Relaxed structures: amorphous Hf30Si30Ta24Al16 oxide

A learned potential made each cell by melting and quenching, and DFT then relaxed it at 0 K.

A cell of the glass, with its volume free (Al6Hf10O69Si10Ta8), relaxed in r2SCAN+rVV10:
103
Lattice="11.0553 0 0 0 11.0553 0 0 0 11.0553" pbc="T T T"
Ta 6.675 2.915 0.117
O 3.505 7.839 0.053
Hf 9.813 2.577 0.442
O 4.405 5.541 0.395
Ta 5.368 7.453 0.419
O 5.89 9.295 0.65
O 7.848 4.237 0.744
O 9.358 7.006 0.728
O 10.404 0.578 0.79
Al 0.668 10.375 0.832
Hf 3.474 1.188 0.908
O 5.06 2.752 1.178
O 2.561 3.035 1.306
O 10.992 3.894 1.352
O 7.276 0.484 1.936
O 10.478 9.471 1.925
Si 6.346 10.186 1.985
O 2.052 10.612 2.031
Si 1.305 3.726 2.095
O 8.024 9.304 2.1
O 4.78 0.138 2.168
Hf 4.25 4.421 2.174
O 5.429 7.232 2.215
Ta 9.171 11.048 2.24
O 9.405 2.069 2.458
O 1.998 5.225 2.481
O 2.035 7.996 2.492
Ta 9.331 7.844 2.591
O 10.851 6.649 2.678
O 6.014 4.796 2.85
O 8.097 6.433 3.04
Si 1.324 6.653 3.045
Si 2.133 9.475 3.197
O 1.054 2.839 3.44
O 5.98 9.571 3.482
O 3.817 3.193 3.674
Si 7.073 5.473 3.853
O 9.72 0.108 3.977
O 3.583 9.389 3.964
Al 4.631 10.948 4.002
O 3.731 6.246 4.081
Hf 5.024 7.88 4.084
Hf 10.334 2.043 4.373
O 9.588 8.357 4.374
O 1.095 9.745 4.4
O 3.119 0.726 4.607
O 7.654 4.29 4.733
O 1.346 6.842 4.725
O 6.353 6.549 4.898
Ta 2.619 2.686 5.014
O 5.893 0.441 5.147
O 10.072 3.822 5.266
Si 2.684 5.996 5.327
O 2.115 4.509 5.417
O 0.96 1.687 5.609
O 8.599 1.894 5.65
Hf 10.983 8.545 5.769
Si 8.275 3.515 6.013
O 5.072 8.334 6.124
Hf 1.858 10.946 6.139
O 10.865 10.533 6.391
O 3.671 2.566 6.532
Ta 6.875 0.96 6.607
O 10.229 6.599 6.552
Al 10.429 4.794 6.705
O 3.31 6.587 6.661
O 1.719 8.88 6.693
O 6.816 2.878 6.753
O 5.534 4.961 6.952
Ta 5.842 6.745 7.001
O 3.679 10.485 7.002
O 8.784 4.4 7.269
O 7.626 7.203 7.292
Hf 3.462 8.506 7.521
O 8.124 10.932 7.476
O 9.764 8.729 7.589
Si 9.19 7.22 7.669
Al 9.793 10.502 7.775
O 5.449 1.103 7.936
Hf 5.019 3.266 7.87
O 0.566 4.483 7.855
O 2.059 0.884 8.27
Al 3.828 0.318 8.621
O 4.965 7.256 8.617
O 3.618 4.187 8.86
O 2.256 7.493 8.988
O 10.713 0.093 9.086
O 9.306 6.615 9.13
O 3.373 9.706 9.325
Si 0.94 0.992 9.471
O 6.234 3.547 9.547
Al 0.362 4.204 9.511
Hf 3.124 5.756 9.83
O 0.329 2.45 9.929
O 4.228 1.09 10.212
O 9.754 4.294 10.191
Si 2.438 8.637 10.153
O 1.469 5.131 10.483
O 6.843 6.588 10.639
Ta 8.613 5.809 10.693
O 8.061 1.749 10.788
O 1.095 9.054 10.838
O 1.707 0.546 10.87

A cell of the glass, with its volume free (Al4Hf10O66Si10Ta8), relaxed in r2SCAN+rVV10:
98
Lattice="10.8722 0 0 0 10.8722 0 0 0 10.8722" pbc="T T T"
O 5.155 10.753 0.641
Ta 2.932 6.767 0.668
O 4.333 8.051 0.652
Si 8.157 9.563 0.662
Si 10.746 8.197 0.799
Si 3.581 0.096 1.039
O 3.29 1.684 1.037
O 7.295 8.289 1.044
Hf 3.794 3.579 1.114
O 7.144 5.492 1.072
Ta 5.887 7.024 1.137
O 4.388 5.676 1.428
O 5.762 3.237 1.482
O 9.9 7.084 1.611
O 0.482 9.38 1.666
O 8.579 10.422 1.952
O 2.194 7.388 2.258
O 3.157 10.245 2.425
O 8.582 2.421 2.819
O 2.994 3.846 2.926
O 5.582 7.602 2.977
Hf 6.712 3.02 3.192
Si 9.674 6.917 3.198
Hf 1.719 9.133 3.195
O 10.724 0.713 3.43
Ta 8.837 0.678 3.462
O 8.176 7.262 3.636
O 6.733 0.93 3.67
O 6.625 4.962 3.723
O 9.925 5.384 3.704
O 10.71 7.986 3.899
O 4.965 3.004 4.449
Si 3.319 3.223 4.355
Ta 6.478 6.748 4.375
O 2.552 1.822 4.621
O 0.533 3.352 4.642
O 2.237 7.913 4.901
O 8.425 10.116 4.88
Hf 6.017 10.409 4.912
Ta 0.743 1.411 5.039
Si 10.649 4.702 4.984
O 4.735 6.087 5.028
O 1.329 10.358 5.027
O 4.14 10.329 5.178
O 9.454 1.705 5.366
O 7.254 3.144 5.399
O 0.743 5.886 5.539
O 6.494 8.483 5.456
Al 0.318 7.639 5.556
O 3.269 4.217 5.66
Ta 5.535 4.323 5.967
Hf 2.961 6.276 6.001
O 9.383 7.619 6.141
Si 8.635 2.844 6.182
O 9.493 4.318 6.2
O 6.998 5.671 6.161
Hf 2.756 9.534 6.319
Ta 8.206 9.062 6.515
O 6.636 0.127 6.668
O 0.779 1.567 6.932
O 3.833 7.915 6.987
O 1.008 8.37 6.994
O 5.474 2.984 7.248
O 4.648 5.492 7.506
Hf 8.534 6.084 7.586
Al 6.432 1.573 7.689
O 8.162 2.315 7.688
O 1.967 5.821 7.733
O 7.297 7.763 7.812
O 9.193 9.884 7.809
O 2.838 10.464 8.034
O 2.356 3.223 8.301
Si 1.009 2.352 8.376
Hf 5.209 7.533 8.478
O 10.162 6.622 8.574
Hf 1.088 7.347 8.708
O 10.551 3.177 8.751
Hf 3.313 4.766 8.931
O 7.598 4.999 8.863
O 5.804 1.081 9.194
O 5.309 9.321 9.202
Al 9.111 2.366 9.336
O 0.725 9.542 9.279
Al 9.945 10.184 9.35
Si 1.973 10.623 9.375
O 1.355 1.22 9.487
O 3.214 6.974 9.504
O 9.595 0.846 9.888
O 4.857 3.909 10.047
O 5.835 6.437 10.05
Si 5.843 10.607 10.043
O 7.423 10.319 10.348
O 7.913 3.027 10.432
Ta 6.687 4.409 10.469
O 9.547 8.99 10.745
O 2.758 10.244 10.709
O 0.982 7.384 10.796
O 2.503 4.86 10.871

A cell of the glass, with its volume free (Al6Hf10O69Si10Ta8), relaxed in r2SCAN+rVV10:
103
Lattice="11.1718 0 0 0 11.1718 0 0 0 11.1718" pbc="T T T"
O 5.248 6.467 0.089
O 10.429 5.032 0.326
Si 3.658 6.412 0.262
Si 2.107 9.14 0.272
Hf 7.359 3.017 0.422
Si 2.631 0.806 0.705
O 6.732 8.639 0.695
O 10.683 7.659 0.854
O 5.392 3.916 0.959
Hf 6.949 6.533 0.993
O 10.878 10.968 1.031
O 3.987 1.572 1.086
O 9.254 2.496 1.182
O 7.798 4.748 1.514
O 8.275 10.821 1.6
O 3.175 5.866 1.68
O 1.617 9.233 1.768
Hf 9.8 4.353 2.143
O 1.892 0.766 2.182
O 6.87 2.094 2.252
Si 10.806 7.412 2.461
Al 0.58 10.494 2.522
Hf 7.131 9.442 2.58
O 0.557 4.104 2.743
Hf 8.788 1.27 2.798
O 3.172 3.516 2.807
O 9.673 6.29 2.76
O 6.725 7.346 2.843
O 1.046 6.773 2.901
Hf 5.328 3.386 2.964
Ta 2.038 5.158 3.088
O 10.651 8.854 3.206
Al 2.759 1.87 3.322
O 5.724 10.542 3.396
O 10.602 0.613 3.547
O 4.456 1.639 3.703
O 9.099 3.131 3.735
O 5.35 5.16 3.737
O 8.173 9.141 4.202
Al 6.44 6.382 4.305
O 1.253 10.278 4.364
O 7.89 0.571 4.556
Ta 5.882 0.753 4.688
O 1.74 1.882 4.742
O 6.511 2.731 4.777
O 7.84 5.434 4.782
O 2.234 5.376 4.937
Al 0.116 8.988 4.852
Ta 0.436 0.695 5.241
Ta 8.171 3.775 5.361
O 0.614 7.569 5.668
O 6.126 7.212 5.836
O 10.279 10.125 5.776
Ta 8.201 10.02 5.931
O 4.36 0.714 5.968
O 9.974 4.142 6.128
O 6.331 10.517 6.139
O 10.244 1.686 6.256
O 3.629 7.416 6.281
Ta 2.023 6.599 6.454
O 8.294 8.373 6.815
O 0.938 0.074 7.11
Si 10.501 3.03 7.197
O 7.466 3.725 7.152
Ta 5.284 7.538 7.421
O 8.718 10.97 7.518
Ta 4.83 11.153 7.604
O 2.286 5.129 7.695
Al 10.445 10.664 7.677
O 0.833 2.809 7.789
O 4.59 9.26 7.765
O 6.209 1.255 8.06
O 8.591 5.815 8.209
O 1.708 7.587 8.163
O 10.558 8.935 8.189
O 4.701 5.961 8.311
O 3.32 0.559 8.511
O 9.595 3.288 8.526
Si 8.255 4.253 8.49
Hf 8.756 7.71 8.609
Si 3.5 4.916 8.717
Hf 1.455 1.253 8.782
O 3.901 3.372 8.901
O 6.656 7.976 8.897
Si 0.536 8.16 9.041
O 10.842 0.345 9.305
Si 6.596 0.972 9.601
O 10.692 6.948 9.571
O 6.006 10.632 9.75
O 7.5 4.08 9.894
O 8.617 9.428 10.035
O 0.988 9.103 10.248
Al 6.847 9.181 10.222
O 8.037 1.216 10.315
O 3.175 5.217 10.357
O 5.763 2.046 10.483
O 2.075 1.87 10.715
O 8.485 6.802 10.813
Hf 4.079 3.052 10.895
Hf 9.533 11.035 10.868
Si 10.082 6.511 11.047
O 3.057 7.866 11.095
O 2.867 10.563 11.149

A cell of the glass, with its volume free (Al6Hf10O69Si10Ta8), relaxed in r2SCAN+rVV10:
103
Lattice="10.9573 0 0 0 10.9573 0 0 0 10.9573" pbc="T T T"
O 3.073 2.772 0.028
O 7.584 3.363 0.202
O 2.412 5.584 0.278
O 10.432 9.06 0.25
Hf 3.85 9.046 0.444
O 3.18 0.134 0.579
Si 0.165 1.066 0.697
Al 8.324 5.065 0.68
Si 9.172 9.946 0.716
O 9.512 0.635 0.753
O 0.252 2.699 0.774
O 5.764 10.008 0.997
Hf 5.365 3.036 1.116
O 6.802 1.161 1.216
Si 10.771 4.164 1.251
O 8.067 6.436 1.699
O 0.921 0.29 1.885
O 9.314 4.063 1.989
O 3.61 7.441 1.998
O 8.633 9.476 2.144
Hf 8.263 2.273 2.168
O 0.91 4.868 2.187
Ta 2.743 5.713 2.229
O 4.53 1.557 2.42
O 4.175 4.527 2.444
O 6.675 3.666 2.557
O 3.964 9.86 2.588
Ta 5.852 0.071 2.683
Hf 2.643 0.601 2.699
O 9.964 1.623 2.978
Hf 7.773 7.874 2.963
Al 4.682 8.245 3.247
O 5.859 6.86 3.323
O 6.242 9.237 3.341
O 1.727 2.351 3.498
O 7.208 1.215 3.638
Hf 6.033 5.01 4.033
O 2.337 6.257 3.985
Ta 0.014 2.484 4.249
O 9.152 3.336 4.524
O 8.868 7.741 4.537
O 2.322 10.748 4.502
O 5.278 0.105 4.78
O 4.072 8.437 4.918
O 5.518 3.341 5.101
O 7.634 5.271 5.169
O 0.115 1.026 5.377
Hf 6.596 1.653 5.584
Si 1.615 0.494 5.732
O 4.978 5.738 5.744
Si 4.858 9.698 5.672
Hf 3.145 6.589 5.755
O 0.172 3.728 5.943
Si 9.568 7.663 5.981
Ta 9.022 4.401 6.089
O 10.905 8.506 6.068
O 6.239 8.982 6.13
O 2.543 1.762 6.326
O 2.76 4.637 6.325
O 9.903 6.1 6.331
O 7.94 0.535 6.449
O 7.807 3.106 6.894
Hf 4.692 3.999 6.874
O 4.046 10.284 6.893
O 1.381 10.574 7.049
O 5.223 1.888 7.114
O 2.365 7.633 7.146
O 8.533 8.191 7.137
Ta 1.49 3.362 7.341
Al 1.139 8.817 7.256
Al 3.786 0.939 7.446
Si 7.042 8.642 7.47
Si 8.233 0.329 8.01
O 0.59 1.976 8.06
O 3.306 3.249 8.32
O 6.09 4.47 8.271
O 9.397 4.468 8.318
O 6.293 7.486 8.298
O 7.117 10.055 8.349
O 9.718 0.066 8.374
Al 0.482 0.238 8.622
O 3.981 5.761 8.731
O 1.23 4.586 8.88
O 0.697 9.356 8.878
O 3.013 0.783 8.968
Hf 7.686 3.562 9.002
O 7.514 1.408 9.084
Al 10.621 5.404 9.274
O 0.066 7.036 9.544
Ta 5.74 6.226 9.588
O 4.887 9.883 9.727
Ta 3.124 4.499 9.896
O 7.505 5.564 10.074
Si 0.576 8.416 10.193
O 0.783 0.651 10.278
Ta 6.351 10.858 10.278
Si 3.451 1.255 10.411
O 5.119 1.555 10.442
O 7.96 9.881 10.621
O 4.957 4.537 10.72
O 5.1 7.428 10.799
O 10.109 4.96 10.917
O 2.045 8.439 10.881

A cell of the glass, with its volume free (Al4Hf10O66Si10Ta8), relaxed in r2SCAN+rVV10:
98
Lattice="11.0666 0 0 0 11.0666 0 0 0 11.0666" pbc="T T T"
Ta 4.113 5.908 0.009
O 5.161 9.379 0.114
O 2.267 9.391 0.396
O 7.186 0.156 0.547
Hf 1.81 0.369 0.494
Ta 10.889 5.668 0.496
O 9.452 9.982 0.594
O 10.639 1.089 0.708
O 9.246 4.998 0.947
O 2.612 2.151 1.018
O 8.399 2.452 0.976
Si 7.933 3.993 1.003
Si 4.099 2.744 1.092
O 3.989 4.374 1.059
O 3.909 7.186 1.352
Ta 3.705 9.154 1.463
O 0.774 6.005 2.115
O 3.342 10.914 2.137
Al 9.098 9.506 2.243
O 5.017 2.327 2.329
O 7.505 8.808 2.283
Si 10.547 1.053 2.354
O 7.223 4.454 2.388
O 0.958 0.335 2.516
O 2.233 8.418 2.772
O 9.294 0.107 3.015
O 10.415 2.5 2.992
O 10.337 8.468 3.008
Ta 0.825 7.477 3.306
O 4.956 9.172 3.409
Si 6.577 8.667 3.577
Al 2.366 0.501 3.678
Si 4.827 2.41 3.938
Hf 6.52 5.16 4.052
O 6.44 7.133 4.06
O 3.398 1.784 4.255
O 5.005 3.979 4.376
O 6.174 1.613 4.462
O 7.22 9.747 4.637
Hf 7.798 0.637 4.726
Al 10.623 2.524 4.699
O 2.683 10.164 4.671
O 0.718 1.159 4.9
Si 4.039 9.361 4.866
O 1.422 6.844 4.983
O 0.222 4.005 5.237
O 3.792 7.812 5.298
O 9.136 1.914 5.485
O 7.705 4.779 5.531
Si 2.698 6.899 6.013
O 4.989 9.996 5.97
O 10.216 6.225 6.264
Si 0.871 0.759 6.454
Si 10.821 4.785 6.534
O 3.3 5.477 6.47
O 7.631 0.311 6.737
O 8.194 8.454 6.686
O 0.537 10.25 6.704
O 2.335 1.223 6.895
Hf 6.636 9.535 6.958
Si 8.093 4.624 7.088
O 9.577 3.876 7.236
Al 9.221 7.241 7.293
O 10.896 1.625 7.404
O 2.136 7.478 7.455
O 7.259 3.341 7.692
Hf 8.765 1.668 7.791
O 0.817 4.643 7.78
O 8.14 5.96 7.943
O 5.718 7.916 8.03
Ta 1.275 9.145 8.054
O 10.501 8.149 8.161
O 2.812 10.205 8.213
Hf 2.802 5.059 8.335
O 4.908 1.604 8.517
Ta 3.097 1.11 8.645
O 2.589 3.101 8.742
O 6.303 10.169 8.925
Hf 0.431 2.913 9.069
O 9.179 10.96 9.199
O 4.606 4.752 9.279
Hf 6.039 3.309 9.367
O 7.298 1.573 9.538
O 9.641 2.376 9.571
O 1.352 1.25 9.721
Ta 6.223 8.296 9.747
O 0.66 9.767 9.698
O 8.044 8.152 9.772
Hf 9.835 9.067 9.907
O 2.612 6.243 10.003
Hf 5.668 0.349 10.347
O 3.589 0.318 10.392
O 0.55 4.357 10.482
O 5.761 6.699 10.645
O 7.063 4.265 10.738
O 10.576 7.294 10.831
Ta 8.771 0.909 10.882
O 5.102 2.335 10.932

A cell of the glass, with its volume free (Al6Hf10O69Si10Ta8), relaxed in r2SCAN+rVV10:
103
Lattice="10.9166 0 0 0 10.9166 0 0 0 10.9166" pbc="T T T"
O 1.474 8.153 0.089
O 4.92 9.187 0.205
O 6.961 2.675 0.427
O 8.701 5.42 0.396
O 1.884 2.255 0.514
O 4.268 3.017 0.572
O 7.167 7.512 0.572
Si 2.763 3.635 0.73
Hf 10.779 1.326 0.817
O 3.83 6.566 1.114
Ta 5.334 7.675 1.114
O 10.221 3.329 1.238
O 3.972 0.622 1.441
Si 7.916 6.349 1.41
O 1.291 10.87 1.354
Ta 5.655 1.717 1.535
Al 1.129 9.067 1.57
O 2.336 4.441 2.041
O 6.577 5.538 1.969
O 9.545 0.862 2.304
O 10.552 8.727 2.317
O 6.762 0.552 2.384
Al 2.677 0.163 2.543
O 8.706 6.884 2.719
Si 9.961 3.813 2.801
O 5.501 8.328 2.772
O 2.419 9.307 2.808
O 5.836 3.117 2.889
O 10.864 5.164 2.918
O 8.369 3.995 3.061
Si 6.789 4.401 3.146
Si 1.561 5.245 3.231
O 1.893 6.829 3.272
Si 9.422 8.233 3.317
O 8.142 9.29 3.349
Hf 8.289 0.445 3.789
O 2.732 1.265 3.859
O 10.537 2.819 3.966
Al 6.473 9.029 4.003
O 6.498 5.182 4.526
Ta 2.604 8.194 4.509
O 1.906 4.425 4.573
O 4.156 9.173 4.718
O 9.986 8.073 4.853
O 6.352 10.548 4.857
O 6.508 7.81 5.206
O 8.041 1.878 5.276
O 9.452 10.534 5.269
Al 3.387 1.704 5.368
O 3.28 6.762 5.501
Hf 0.592 3.38 5.601
Si 6.717 6.32 5.636
O 1.445 9.024 5.8
O 10.591 5.069 6.018
Al 5.01 10.065 5.999
O 4.582 2.795 6.089
O 3.634 0.258 6.341
Ta 10.369 9.368 6.348
O 8.212 6.288 6.359
O 2.217 2.54 6.595
O 0.518 0.263 6.738
O 7.352 4.034 6.824
Si 9.739 6.068 6.887
Ta 8.292 2.417 6.992
O 5.786 6.034 6.976
O 10.204 2.66 7.152
Si 3.623 3.191 7.337
O 10.492 7.429 7.305
O 3.888 8.763 7.34
Hf 3.739 6.618 7.403
O 5.965 10.051 7.465
O 3.304 4.714 7.631
O 8.654 9.195 7.618
Hf 2.319 10.224 7.572
O 8.949 0.709 7.917
O 6.779 1.573 8.112
Al 7.457 10.696 8.073
Ta 7.246 5.286 8.298
O 0.494 9.518 8.344
O 9.328 5.419 8.376
O 2.07 7.067 8.51
Ta 10.81 1.029 8.57
O 4.143 2.449 8.752
O 7.247 7.171 8.804
O 1.806 0.992 8.862
Si 8.183 8.47 9.074
Hf 5.071 9.088 9.098
O 8.045 3.538 9.181
O 5.793 4.587 9.299
Hf 0.271 7.732 9.33
O 3.488 10.291 9.318
O 4.452 7.151 9.416
Ta 6.188 2.702 9.613
O 7.178 9.677 9.558
O 10.699 2.581 9.741
O 9.403 8.141 10.023
O 10.288 0.174 10.195
Hf 9.964 4.414 10.223
O 0.409 5.836 10.19
Hf 3.362 1.172 10.293
O 2.635 4.541 10.339
O 5.443 1.038 10.417
Hf 2.681 6.473 10.418
